Relaxed structures from a DFT study of gaseous InBr2I; name: dibromoiodoindium

They can include metastable forms and fragments. An ion may have rearranged or come apart. Learned potentials proposed many of the starting structures.

The neutral form of InBr2I (2 Br, 1 I and 1 In atoms, singlet), relaxed in ωB97X-D3(BJ):
4
pbc="F F F"
In 0.015 0.009 -0.014
Br -0.455 -0.115 -2.389
Br 1.737 1.544 0.726
I -1.297 -1.438 1.677

The cation of InBr2I (2 Br, 1 I and 1 In atoms, charge +1, doublet), relaxed in ωB97X-D3(BJ):
4
pbc="F F F"
In 0.314 0.285 0.066
Br -1.085 -0.289 -1.866
Br 2.002 1.718 0.86
I -1.232 -1.714 0.94

The anion of InBr2I (2 Br, 1 I and 1 In atoms, charge -1, doublet), relaxed in ωB97X-D3(BJ):
4
pbc="F F F"
In -0.458 0.547 -0.005
Br -0.252 -0.451 -2.364
Br 1.881 1.376 0.658
I -1.171 -1.473 1.712
